Relaxed point defects in SmErO3 (Pnma)

Each is one defect in a periodic cell, named by the atoms that it adds and removes. Nearby atoms may have rearranged, and its site needn't be the most stable one. Unless it was free, the lattice is the bulk crystal's, which may come from another functional.

Zr in place of one Sm atom (Er16O48Sm15Zr, charge -3), loosely relaxed in r2SCAN:
80
Lattice="0 0 11.3869 -5.9619 -8.3566 5.6935 5.9619 -8.3566 5.6935" pbc="T T T"
Sm -0.276 -2.188 2.928
O 1.041 -3.924 3.788
O -1.684 -3.278 4.506
O -0.495 -6.269 4.906
Sm 3.277 -6.061 5.743
Er -0.056 -4.15 5.747
Sm -2.676 -6.3 5.782
O -3.736 -8.187 6.33
O 1.964 -4.446 6.62
O 0.337 -2.121 6.593
O 1.653 -7.448 6.825
O 4.444 -7.331 7.264
O -1.163 -4.999 7.406
O -1.183 -8.068 7.514
O 3.393 -10.306 7.706
O -2.661 -10.583 7.766
Er -3.111 -4.392 8.447
Er -3.326 -8.315 8.544
Er 2.868 -8.307 8.463
Er 2.901 -12.371 8.619
Sm 0.043 -6.531 8.598
Er 2.85 -4.126 8.598
Sm -0.482 -10.258 8.67
Sm -0.402 -1.935 8.749
O -2.85 -6.384 9.406
O 2.437 -6.156 9.353
O 0.984 -8.709 9.541
O 1.088 -11.697 9.59
O 1.212 -3.298 9.71
O -4.595 -9.484 9.927
O -1.837 -12.154 10.313
O -1.791 -9.102 10.311
O 4.077 -8.678 10.304
O -1.813 -3.726 10.254
O -0.366 -14.602 10.622
O -0.303 -6.285 10.817
Sm -3.224 -10.642 11.322
Er 0.173 -12.584 11.442
Sm 2.698 -10.378 11.441
Er -5.863 -8.449 11.365
Er 0.076 -4.152 11.364
Er -0.056 -8.416 11.491
Sm 3.321 -6.47 11.452
Er 0.042 -16.607 11.612
Sm -2.554 -6.126 11.582
O 2.313 -12.646 11.95
O 0.42 -2.085 12.141
O 0.38 -10.471 12.248
O 1.949 -8.031 12.4
O -4.15 -7.595 12.477
O 1.823 -4.972 12.454
O -1.158 -12.956 13.205
O 4.86 -8.001 13.211
O -1.191 -7.568 13.153
O -1.132 -4.565 13.184
O -2.593 -10.37 13.496
O 3.353 -10.529 13.587
Er -2.961 -8.323 14.209
Sm 0.284 -6.061 14.171
Er 3.018 -4.271 14.159
Zr -0.361 -14.599 14.276
Er 2.94 -8.415 14.329
Sm -0.369 -10.575 14.44
O 2.542 -6.365 14.986
O -3.364 -6.148 14.983
O -4.933 -8.663 15.215
O 1.164 -12.018 15.373
O 1.22 -9.156 15.42
O -1.692 -9.024 15.842
O -1.771 -11.909 15.972
O 4.176 -9.042 16.068
O -0.305 -14.652 16.336
Sm 2.662 -10.635 16.903
Sm -3.275 -10.319 16.994
Er 0.025 -8.366 17.08
Er -0.013 -12.548 17.17
O 0.375 -10.446 17.889
O 1.971 -12.882 18.081
O -1.2 -13.428 18.778
Sm 0.317 -14.849 19.894

Zr in place of one Sm atom (Er16O48Sm15Zr, charge -2, atomic moments summing to 0.7 μB), loosely relaxed in r2SCAN:
80
Lattice="0 0 11.3869 -5.9619 -8.3566 5.6935 5.9619 -8.3566 5.6935" pbc="T T T"
Sm -0.316 -1.894 2.913
Er -2.903 -4.184 2.956
O 1.237 -3.367 3.975
O -1.607 -3.181 4.393
O -0.462 -6.136 4.937
Er -0.089 -4.078 5.637
Er 0.027 -8.285 5.811
Sm -2.738 -6.459 5.808
Sm 3.3 -6.059 5.752
O 0.424 -1.979 6.52
O -4.014 -8.159 6.694
O 1.895 -4.519 6.713
O 1.777 -7.49 6.869
O -1.221 -7.533 7.483
O 4.959 -8.026 7.591
O -1.01 -4.476 7.605
O -2.577 -10.482 7.762
O 3.378 -10.438 7.805
Er 2.917 -8.349 8.545
Sm 0.322 -6.067 8.468
Er -2.914 -8.423 8.591
Sm -0.335 -10.709 8.68
Sm -0.385 -2.344 8.664
O -3.517 -6.306 9.236
O 2.523 -6.296 9.388
O 0.99 -12.302 9.474
O 1.199 -9.213 9.648
O -4.897 -8.673 9.562
O 1.1 -3.849 9.605
O -1.779 -9.282 10.252
O -1.887 -12.271 10.409
O 4.05 -8.669 10.438
O -1.93 -3.893 10.355
O -0.45 -14.767 10.522
O -0.464 -6.422 10.599
Er -0.043 -8.481 11.323
Sm -3.247 -10.723 11.352
Sm 2.674 -10.376 11.357
Sm -2.702 -6.047 11.392
Er -5.919 -8.31 11.47
Sm 3.306 -6.477 11.508
Er 0.032 -4.295 11.469
Er 0.242 -12.825 11.639
O 2.479 -12.649 11.833
O 0.372 -2.238 12.139
O 0.379 -10.612 12.196
O 1.844 -7.985 12.443
O -4.182 -7.475 12.516
O 1.757 -5.043 12.541
O 4.758 -7.564 13.143
O -1.235 -5.02 13.137
O -1.284 -13.56 13.15
O -1.074 -8.062 13.226
O -2.579 -10.492 13.502
O 3.382 -10.401 13.501
Er 2.716 -12.558 14.079
Zr 0.32 -14.959 14.242
Er -3.073 -8.361 14.187
Sm 0.317 -6.489 14.173
Er 2.911 -4.208 14.195
Er -2.87 -12.598 14.298
Sm -0.34 -10.223 14.331
Er 3.041 -8.369 14.304
O -3.385 -6.308 15.018
O 2.554 -6.263 14.975
O -4.782 -9.165 15.328
O 1.023 -8.609 15.266
O 1.288 -11.506 15.42
O -1.754 -11.673 15.922
O 4.169 -9.192 15.988
O -1.896 -8.737 16.069
O -0.423 -14.496 16.233
Er -0.02 -12.446 16.948
Sm 2.71 -10.656 17.036
Sm -3.315 -10.29 16.991
Er 5.936 -8.39 17.026
O 0.406 -10.329 17.915
O 1.917 -12.867 18.084
O -1.115 -12.933 18.816
Sm 0.333 -14.407 19.826

Zr in place of one Sm atom (Er16O48Sm15Zr, atomic moments summing to 0.7 μB), loosely relaxed in r2SCAN:
80
Lattice="0 0 11.3869 -5.9619 -8.3566 5.6935 5.9619 -8.3566 5.6935" pbc="T T T"
Sm -0.305 -2.337 2.911
O 1.076 -3.889 3.858
O -1.817 -3.408 4.636
O -0.407 -6.282 4.929
Sm -2.636 -6.422 5.768
Sm 3.323 -6.105 5.758
Er -0.074 -4.19 5.771
O -3.837 -8.155 6.501
O 0.402 -2.099 6.497
O 1.898 -4.584 6.716
O 1.83 -7.616 6.769
O -1.239 -5.067 7.394
O -1.095 -8.024 7.519
O 4.827 -7.34 7.486
O -2.579 -10.579 7.774
O 3.418 -10.306 7.797
Er 3.086 -8.228 8.48
Sm 0.309 -6.482 8.458
Er -2.95 -4.251 8.474
Er 2.905 -12.444 8.623
Sm -0.354 -10.201 8.612
Er -3.156 -8.377 8.576
Er 2.914 -4.109 8.596
Sm -0.321 -1.864 8.653
O 2.539 -6.149 9.34
O -3.502 -6.334 9.351
O 1.088 -8.676 9.548
O 1.181 -11.658 9.688
O -4.734 -9.338 9.722
O 1.2 -3.305 9.677
O -1.826 -9.091 10.266
O -1.915 -3.763 10.349
O -1.913 -12.196 10.368
O 4.039 -8.685 10.4
O -0.395 -14.612 10.604
O -0.431 -6.247 10.589
Er 0.063 -12.521 11.349
Sm -3.317 -10.63 11.259
Sm 2.63 -10.229 11.301
Er -5.883 -8.395 11.319
Er 0.061 -4.159 11.321
Er -0.092 -8.333 11.432
Er 0.013 -16.622 11.525
Sm 3.309 -6.456 11.474
Sm -2.659 -6.074 11.465
O 0.38 -10.437 12.172
O 0.398 -2.07 12.165
O 1.889 -7.982 12.423
O 1.704 -13.435 12.547
O -4.189 -7.544 12.451
O 1.783 -4.957 12.464
O -1.219 -7.465 13.07
O -1.068 -12.919 13.241
O 4.877 -8.02 13.208
O -1.084 -4.496 13.232
O 3.383 -10.553 13.447
O -2.578 -10.354 13.413
Er -2.932 -8.296 14.137
Sm 0.306 -6.064 14.162
Er 3.044 -4.276 14.154
Zr 0.263 -14.242 14.258
Sm -0.356 -10.596 14.346
Er 2.932 -8.437 14.312
O 2.563 -6.384 15.001
O -3.376 -6.154 15.007
O 1.03 -12.25 15.179
O -4.888 -8.658 15.222
O 1.248 -9.266 15.404
O -1.768 -8.877 15.894
O -1.781 -11.807 15.982
O 4.198 -9.055 16.051
O -0.375 -14.642 16.173
Sm 2.69 -10.567 17.044
Sm -3.281 -10.29 16.998
Er 0.074 -8.382 17.021
Er -0.048 -12.542 17.129
O 0.397 -10.464 17.852
O 1.933 -12.863 18.087
O -1.208 -13.45 18.729
Sm 0.312 -14.848 19.866

Zr in place of one Sm atom (Er16O48Sm15Zr, charge +1), relaxed in HSE06:
80
Lattice="0 0 11.3869 -5.9619 -8.3566 5.6935 5.9619 -8.3566 5.6935" pbc="T T T"
Sm -0.335 -1.936 2.944
O 1.236 -3.253 4.012
O -1.826 -3.78 4.591
O -0.4 -6.273 4.927
Sm 3.218 -6.493 5.646
Er 0.106 -4.167 5.642
Er -0.093 -8.37 5.753
Sm -2.628 -6.06 5.772
O 0.454 -2.096 6.481
O 1.891 -7.986 6.721
O 1.895 -4.955 6.767
O -4.306 -7.393 6.902
O -1.252 -7.455 7.383
O -1.031 -4.514 7.549
O 4.934 -7.958 7.642
O 3.416 -10.562 7.726
O -2.56 -10.335 7.725
Er -2.949 -8.308 8.446
Sm 0.321 -6.076 8.453
Er -3.035 -12.425 8.604
Sm -0.291 -10.7 8.613
Er 2.912 -8.455 8.618
Sm -0.262 -2.347 8.612
O -3.638 -6.137 9.303
O 2.54 -6.404 9.354
O 1.069 -12.242 9.542
O -4.982 -8.601 9.457
O 1.14 -3.856 9.557
O 1.174 -9.249 9.659
O -1.769 -11.789 10.344
O 4.18 -9.173 10.293
O -1.781 -3.366 10.269
O -1.977 -8.716 10.366
O -0.479 -6.277 10.546
O -0.481 -14.618 10.632
Sm 2.68 -10.653 11.296
Er 0.052 -8.38 11.317
Sm -3.24 -10.322 11.385
Er 5.898 -8.386 11.45
Sm -2.705 -6.48 11.439
Er -0.086 -4.214 11.428
Er -0.011 -12.599 11.491
Sm 3.292 -6.083 11.491
O 0.424 -10.451 12.159
O 0.405 -2.083 12.189
O 2.081 -12.756 12.277
O -4.018 -8.047 12.393
O 1.891 -4.559 12.417
O 1.769 -7.564 12.461
O 4.752 -7.442 13.046
O -1.228 -5.107 13.056
O -1.074 -8.065 13.238
O -0.809 -13.446 13.405
O 3.443 -10.33 13.433
O -2.506 -10.631 13.491
Er 3.028 -8.294 14.124
Er -2.931 -4.278 14.141
Er -2.823 -12.715 14.2
Sm 0.282 -6.497 14.16
Zr 0.293 -15.017 14.267
Er 2.907 -12.435 14.29
Sm -0.274 -10.227 14.283
Er -3.034 -8.449 14.331
O 2.524 -6.151 14.967
O -3.408 -6.394 15.051
O 1.071 -8.66 15.236
O 1.252 -11.572 15.415
O -4.785 -9.225 15.403
O -1.81 -9.19 16.01
O -1.943 -12.258 16.146
O 3.999 -8.657 16.098
O -0.399 -14.681 16.153
Er 0.083 -12.525 17.008
Sm -3.329 -10.69 16.969
Sm 2.651 -10.257 16.984
Er -5.918 -8.362 17.065
O 0.428 -10.472 17.876
O 1.762 -13.393 18.166
O -1.061 -12.874 18.926
Sm 0.283 -14.405 19.888

Zr in place of one Sm atom (Er16O48Sm15Zr, atomic moments summing to 0.7 μB), relaxed in HSE06:
80
Lattice="0 0 11.3869 -5.9619 -8.3566 5.6935 5.9619 -8.3566 5.6935" pbc="T T T"
Sm -0.288 -2.333 2.898
O 1.065 -3.885 3.841
O -1.816 -3.376 4.631
O -0.43 -6.28 4.911
Sm -2.642 -6.422 5.764
Sm 3.306 -6.104 5.755
Er -0.071 -4.186 5.761
O -3.809 -8.17 6.48
O 0.423 -2.092 6.502
O 1.905 -4.593 6.711
O 1.834 -7.592 6.772
O -1.23 -5.078 7.396
O -1.065 -8.028 7.531
O 4.833 -7.35 7.486
O -2.54 -10.589 7.748
O 3.44 -10.295 7.78
Er 3.079 -8.217 8.488
Sm 0.301 -6.485 8.468
Er -2.967 -4.264 8.477
Er 2.912 -12.434 8.622
Sm -0.328 -10.197 8.604
Er -3.132 -8.398 8.575
Er 2.908 -4.09 8.601
Sm -0.311 -1.859 8.635
O -3.516 -6.355 9.356
O 2.526 -6.139 9.356
O 1.078 -8.673 9.543
O 1.174 -11.645 9.69
O -4.733 -9.343 9.719
O 1.189 -3.277 9.677
O -1.816 -9.125 10.263
O -1.93 -12.189 10.376
O 4.019 -8.686 10.417
O -1.926 -3.759 10.357
O -0.426 -14.615 10.59
O -0.453 -6.251 10.579
Sm -3.304 -10.628 11.265
Sm 2.637 -10.228 11.312
Er -5.89 -8.393 11.32
Er 0.062 -4.156 11.326
Er 0.053 -12.524 11.356
Er -0.087 -8.337 11.431
Er 0.015 -16.623 11.514
Sm 3.294 -6.451 11.474
Sm -2.68 -6.084 11.462
O 0.399 -10.439 12.192
O 0.429 -2.072 12.178
O 1.901 -7.971 12.415
O 1.7 -13.459 12.545
O -4.189 -7.538 12.458
O 1.784 -4.981 12.465
O -1.212 -7.453 13.074
O 4.883 -8.019 13.215
O -1.065 -4.493 13.244
O -1.071 -12.924 13.252
O 3.395 -10.56 13.436
O -2.563 -10.344 13.398
Er -2.934 -8.287 14.142
Er 3.041 -4.284 14.15
Sm 0.296 -6.057 14.169
Zr 0.244 -14.242 14.269
Sm -0.356 -10.599 14.346
Er 2.933 -8.448 14.311
O 2.545 -6.392 15.016
O -3.402 -6.148 15.027
O 1.004 -12.25 15.174
O -4.906 -8.657 15.204
O 1.243 -9.28 15.402
O -1.767 -8.89 15.897
O -1.792 -11.781 15.984
O 4.198 -9.081 16.041
O -0.396 -14.634 16.175
Sm 2.706 -10.565 17.045
Sm -3.267 -10.274 17.002
Er 0.081 -8.379 17.02
Er -0.058 -12.527 17.134
O 0.425 -10.454 17.867
O 1.942 -12.869 18.076
O -1.203 -13.465 18.736
Sm 0.295 -14.859 19.869

Zr in place of one Sm atom (Er16O48Sm15Zr, charge -1), relaxed in HSE06:
80
Lattice="0 0 11.3869 -5.9619 -8.3566 5.6935 5.9619 -8.3566 5.6935" pbc="T T T"
Er -2.913 -4.173 2.914
Sm -0.319 -1.91 2.926
O 1.246 -3.332 3.98
O -1.616 -3.194 4.39
O -0.455 -6.14 4.908
Er -0.056 -4.078 5.629
Sm -2.689 -6.443 5.731
Er 0.045 -8.274 5.805
Sm 3.323 -6.06 5.777
O 0.439 -1.978 6.519
O -4.022 -8.045 6.652
O 1.934 -4.528 6.705
O 1.792 -7.479 6.872
O -1.22 -7.507 7.463
O 4.967 -7.971 7.583
O -0.983 -4.48 7.601
O 3.405 -10.44 7.735
O -2.573 -10.464 7.756
Er 2.9 -8.378 8.549
Sm 0.315 -6.073 8.485
Er -2.945 -8.383 8.569
Sm -0.368 -2.352 8.648
Sm -0.34 -10.693 8.679
O -3.556 -6.286 9.26
O 2.52 -6.306 9.389
O 0.975 -12.297 9.462
O -4.966 -8.634 9.51
O 1.08 -3.846 9.602
O 1.197 -9.248 9.665
O -1.801 -9.271 10.248
O -1.879 -12.269 10.428
O 4.03 -8.69 10.448
O -1.935 -3.872 10.354
O -0.394 -14.769 10.587
O -0.48 -6.423 10.595
Er -0.05 -8.487 11.332
Er -0.028 -0.092 11.321
Sm -3.222 -10.729 11.36
Sm 2.69 -10.395 11.378
Sm -2.726 -6.04 11.387
Er -5.931 -8.316 11.476
Sm 3.268 -6.491 11.505
Er 0.028 -4.293 11.478
Er 0.23 -12.778 11.615
O 2.47 -12.677 11.832
O 0.403 -10.618 12.228
O 0.415 -2.233 12.169
O 1.848 -7.977 12.449
O -4.183 -7.471 12.505
O 1.752 -5.072 12.563
O 4.753 -7.533 13.131
O -1.225 -5.041 13.139
O -1.213 -13.529 13.232
O -1.049 -8.065 13.247
O -2.555 -10.497 13.488
O 3.402 -10.41 13.498
Er 2.766 -12.586 14.069
Er -3.069 -8.368 14.173
Sm 0.315 -6.498 14.162
Er 2.908 -4.212 14.208
Zr 0.227 -14.936 14.278
Er -2.897 -12.581 14.317
Sm -0.341 -10.233 14.342
Er 3.044 -8.367 14.302
O -3.396 -6.304 14.993
O 2.549 -6.266 15.037
O -4.779 -9.189 15.324
O 1.051 -8.684 15.279
O 1.213 -11.639 15.362
O -1.789 -11.665 15.952
O 4.165 -9.217 15.98
O -1.886 -8.738 16.058
O -0.421 -14.464 16.189
Er -0.049 -12.417 17.007
Sm 2.685 -10.664 16.992
Sm -3.288 -10.258 17.005
O 0.409 -10.331 17.915
O 1.911 -12.871 18.066
O -1.115 -12.956 18.852
Sm 0.324 -14.415 19.858

Zr in place of one Sm atom (Er16O48Sm15Zr, charge -2, atomic moments summing to 0.6 μB), relaxed in HSE06:
80
Lattice="0 0 11.3869 -5.9619 -8.3566 5.6935 5.9619 -8.3566 5.6935" pbc="T T T"
Er -2.91 -4.188 2.941
Sm -0.319 -1.9 2.92
O 1.237 -3.353 3.974
O -1.612 -3.186 4.389
O -0.47 -6.128 4.916
Er -0.078 -4.071 5.636
Er 0.03 -8.279 5.805
Sm -2.733 -6.442 5.783
Sm 3.291 -6.046 5.755
O 0.43 -1.975 6.531
O -4.007 -8.119 6.674
O 1.903 -4.519 6.708
O 1.78 -7.477 6.87
O -1.222 -7.506 7.467
O 4.968 -8.018 7.602
O -0.991 -4.474 7.614
O -2.561 -10.475 7.75
O 3.393 -10.447 7.785
Er 2.914 -8.361 8.549
Sm 0.315 -6.065 8.476
Er -2.921 -8.417 8.579
Sm -0.323 -10.709 8.668
Sm -0.37 -2.348 8.655
O -3.525 -6.301 9.251
O 2.511 -6.302 9.393
O 0.977 -12.306 9.465
O -4.907 -8.689 9.554
O 1.089 -3.838 9.604
O 1.2 -9.245 9.661
O -1.782 -9.289 10.249
O -1.904 -12.262 10.411
O 4.036 -8.69 10.448
O -1.93 -3.885 10.368
O -0.458 -14.774 10.526
O -0.478 -6.426 10.588
Sm -3.242 -10.724 11.35
Er -0.039 -8.488 11.33
Er -0.033 -0.049 11.334
Sm 2.685 -10.39 11.372
Sm -2.711 -6.043 11.393
Sm 3.294 -6.488 11.502
Er 0.035 -4.3 11.474
Er 0.233 -12.816 11.645
O 2.489 -12.646 11.828
O 0.409 -10.609 12.226
O 0.398 -2.243 12.164
O 1.853 -7.978 12.44
O -4.179 -7.464 12.516
O 1.767 -5.057 12.539
O -1.3 -13.567 13.138
O 4.753 -7.543 13.14
O -1.231 -5.043 13.137
O -1.063 -8.056 13.236
O -2.56 -10.494 13.479
O 3.409 -10.399 13.489
Er 2.727 -12.555 14.086
Zr 0.32 -14.945 14.248
Er -3.071 -8.366 14.187
Sm 0.314 -6.497 14.179
Er 2.912 -4.207 14.195
Er -2.875 -12.593 14.299
Sm -0.334 -10.228 14.331
Er 3.039 -8.367 14.301
O -3.409 -6.314 15.026
O 2.536 -6.26 14.995
O -4.78 -9.187 15.336
O 1.01 -8.614 15.25
O 1.287 -11.499 15.424
O -1.768 -11.657 15.928
O 4.162 -9.213 15.987
O -1.897 -8.747 16.065
O -0.447 -14.495 16.234
Er -0.029 -12.446 16.946
Sm 2.717 -10.668 17.034
Sm -3.304 -10.268 17.002
Er 0.037 -16.658 17.159
O 0.417 -10.323 17.924
O 1.917 -12.881 18.073
O -1.107 -12.944 18.826
Sm 0.315 -14.406 19.837

Zr in place of one Sm atom (Er16O48Sm15Zr, charge -3), relaxed in HSE06:
80
Lattice="0 0 11.3869 -5.9619 -8.3566 5.6935 5.9619 -8.3566 5.6935" pbc="T T T"
Sm -0.271 -2.184 2.933
O 1.028 -3.921 3.776
O -1.687 -3.267 4.5
O -0.511 -6.27 4.897
Er -0.051 -4.145 5.747
Sm -2.674 -6.294 5.767
Sm 3.266 -6.065 5.753
O -3.713 -8.185 6.316
O 1.975 -4.442 6.612
O 0.336 -2.115 6.602
O 1.651 -7.449 6.831
O 4.43 -7.339 7.251
O -1.154 -5.022 7.41
O -1.172 -8.059 7.523
O -2.628 -10.594 7.745
O 3.396 -10.309 7.696
Er -3.319 -8.322 8.545
Er 2.863 -8.312 8.475
Er -3.101 -4.388 8.457
Er 2.898 -12.372 8.609
Sm 0.038 -6.542 8.595
Er 2.848 -4.104 8.601
Sm -0.465 -10.262 8.672
Sm -0.388 -1.928 8.745
O -2.87 -6.384 9.423
O 2.45 -6.148 9.362
O 0.973 -8.714 9.538
O 1.084 -11.694 9.592
O 1.209 -3.277 9.721
O -4.592 -9.492 9.935
O -1.847 -12.142 10.313
O -1.779 -9.13 10.307
O 4.051 -8.693 10.327
O -1.812 -3.702 10.262
O -0.381 -14.607 10.608
O -0.323 -6.283 10.794
Sm -3.214 -10.642 11.318
Er 0.171 -12.587 11.445
Er -5.874 -8.44 11.362
Er 0.077 -4.153 11.37
Sm 2.703 -10.398 11.454
Er -0.052 -8.414 11.49
Sm 3.301 -6.474 11.455
Er 0.049 -16.614 11.608
Sm -2.562 -6.126 11.58
O 2.331 -12.648 11.945
O 0.445 -2.091 12.166
O 0.397 -10.472 12.266
O 1.952 -8.026 12.397
O -4.153 -7.579 12.479
O 1.819 -4.993 12.46
O -1.189 -7.546 13.149
O -1.16 -12.963 13.217
O 4.863 -7.981 13.212
O -1.13 -4.584 13.184
O -2.575 -10.359 13.475
O 3.38 -10.524 13.565
Er -2.961 -8.318 14.201
Sm 0.27 -6.051 14.185
Er 3.016 -4.278 14.157
Zr -0.379 -14.618 14.257
Er 2.943 -8.419 14.324
Sm -0.363 -10.568 14.447
O 2.523 -6.371 15.006
O -3.385 -6.148 14.995
O -4.935 -8.669 15.207
O 1.163 -11.998 15.377
O 1.224 -9.163 15.424
O -1.69 -9.035 15.837
O -1.774 -11.881 15.975
O 4.177 -9.065 16.052
O -0.351 -14.64 16.307
Sm 2.67 -10.628 16.906
Sm -3.265 -10.302 17.004
Er 0.026 -8.373 17.085
Er -0.015 -12.543 17.169
O 0.385 -10.444 17.904
O 1.974 -12.893 18.072
O -1.192 -13.44 18.783
Sm 0.304 -14.858 19.898

One O vacancy (Er16O47Sm16), loosely relaxed in r2SCAN:
79
Lattice="0 0 11.3869 -5.9619 -8.3566 5.6935 5.9619 -8.3566 5.6935" pbc="T T T"
Sm -0.339 -2.269 2.918
O 1.063 -3.816 3.858
O -1.909 -3.841 4.702
O -0.412 -6.382 4.909
Er -0.054 -0.077 5.616
Er -5.909 -8.289 5.748
Sm 3.293 -6.471 5.754
Sm -2.664 -6.083 5.767
Er 0.056 -4.26 5.759
O 0.41 -2.2 6.465
O 1.884 -8 6.701
O -4.171 -7.513 6.815
O 1.795 -5.037 6.825
O 4.76 -7.584 7.438
O -1.072 -7.989 7.513
O -1.178 -4.965 7.459
O 3.378 -10.456 7.782
O -2.584 -10.45 7.775
Er -3.046 -8.348 8.484
Sm 0.344 -6.455 8.452
Er 2.927 -4.195 8.491
Er -2.917 -12.528 8.588
Sm -0.342 -10.267 8.632
Er 3.039 -8.378 8.587
Er -2.892 -4.172 8.582
Sm -0.332 -1.912 8.613
O -3.39 -6.254 9.293
O 2.585 -6.271 9.312
O 1.185 -11.749 9.634
O -4.784 -9.133 9.608
O 1.066 -8.726 9.562
O 1.203 -3.382 9.625
O -1.756 -3.308 10.226
O -1.795 -11.683 10.256
O 4.168 -9.213 10.251
O -1.898 -8.711 10.372
O -0.41 -14.513 10.611
O -0.422 -6.159 10.59
Er -0.055 -12.454 11.329
Sm 2.659 -10.631 11.311
Sm -3.301 -10.253 11.313
Er -0.045 -4.107 11.308
Sm -2.683 -6.448 11.45
Er 0.045 -8.277 11.457
Sm 3.305 -6.088 11.457
O 0.407 -10.334 12.179
O 0.412 -1.983 12.165
O 1.893 -12.893 12.419
O -4.065 -8.009 12.383
O 1.908 -4.532 12.384
O 1.78 -7.496 12.521
O -1.203 -7.543 13.132
O -1.056 -12.903 13.229
O 4.88 -7.977 13.196
O -1.071 -4.536 13.207
O -2.58 -10.453 13.453
O 3.385 -10.454 13.451
Sm 0.329 -14.48 14.13
Sm 0.33 -6.084 14.148
Er 2.909 -8.356 14.175
Sm -0.338 -10.63 14.323
Er -2.909 -8.371 14.274
O -3.38 -6.274 15.015
O 2.575 -6.273 14.998
O -4.898 -8.718 15.237
O 1.179 -9.163 15.309
O -1.789 -9.224 15.938
O -1.879 -12.186 16.079
O 4.071 -8.702 16.054
O -0.395 -14.727 16.295
Sm -3.292 -10.643 17.008
Sm 2.679 -10.252 17.003
Er -0.052 -8.444 17.008
Er 0.055 -12.612 17.171
O 0.402 -10.563 17.875
O 1.765 -13.414 18.244
O -1.184 -13.322 18.836
Sm 0.34 -14.813 19.852
Er 2.911 -12.552 19.884

One O vacancy (Er16O47Sm16, charge -2), loosely relaxed in r2SCAN:
79
Lattice="0 0 11.3869 -5.9619 -8.3566 5.6935 5.9619 -8.3566 5.6935" pbc="T T T"
Sm -0.328 -1.891 2.914
O 1.219 -3.296 4.008
O -1.867 -3.826 4.643
O -0.363 -6.252 4.918
Er -0.065 -8.345 5.744
Sm 3.262 -6.473 5.719
Er 0.081 -4.148 5.659
Sm -2.605 -6.061 5.806
O 0.421 -2.084 6.477
O 1.858 -7.936 6.786
O -4.163 -7.541 6.778
O 1.794 -4.931 6.803
O -1.203 -7.466 7.399
O 4.887 -8.125 7.543
O -1.079 -4.504 7.54
O -2.569 -10.318 7.753
O 3.371 -10.585 7.869
Sm 0.353 -6.042 8.443
Er -2.936 -8.259 8.473
Er -3.02 -12.424 8.62
Sm -0.29 -10.679 8.582
Er 2.947 -8.402 8.639
Sm -0.34 -2.335 8.613
O -3.405 -6.13 9.319
O 2.599 -6.367 9.38
O 1.115 -3.839 9.545
O 1.082 -12.195 9.566
O -4.861 -8.72 9.57
O 1.184 -9.216 9.652
O -1.776 -11.729 10.323
O 4.182 -9.164 10.315
O -1.772 -3.366 10.276
O -1.931 -8.69 10.379
O -0.38 -14.626 10.573
O -0.409 -6.256 10.587
Sm 2.624 -10.665 11.25
Sm -3.306 -10.259 11.323
Er 0.072 -8.346 11.314
Er 5.892 -8.358 11.442
Er -0.072 -4.195 11.413
Er -0.086 -12.561 11.525
Sm -2.649 -6.441 11.46
Sm 3.349 -6.033 11.529
O 0.411 -10.406 12.126
O 0.382 -2.091 12.146
O 1.992 -12.832 12.298
O -4.046 -7.991 12.417
O 1.778 -7.556 12.47
O 1.833 -4.565 12.491
O -1.387 -13.688 12.886
O 4.764 -7.493 13.1
O -1.217 -5.035 13.065
O -1.097 -7.947 13.194
O 3.37 -10.341 13.4
O -2.529 -10.575 13.454
Er 3.027 -8.305 14.137
Sm 0.343 -6.422 14.135
Sm 0.279 -14.792 14.195
Er -2.793 -12.647 14.177
Er -2.933 -4.288 14.169
Er 2.763 -12.384 14.348
Sm -0.244 -10.226 14.278
Er -3.016 -8.437 14.31
O 2.593 -6.131 14.939
O -3.374 -6.39 15.034
O 1.107 -8.627 15.261
O -4.763 -9.236 15.368
O -1.784 -9.17 15.992
O 4.067 -8.691 16.025
O -2.019 -12.241 16.216
O -0.407 -14.658 16.34
Er 0.123 -12.492 16.894
Sm -3.347 -10.618 16.987
Er -5.886 -8.335 17.022
Sm 2.701 -10.202 17.075
O 0.408 -10.432 17.827
O 1.774 -13.328 18.161
O -1.079 -12.866 18.913
Sm 0.308 -14.415 19.834
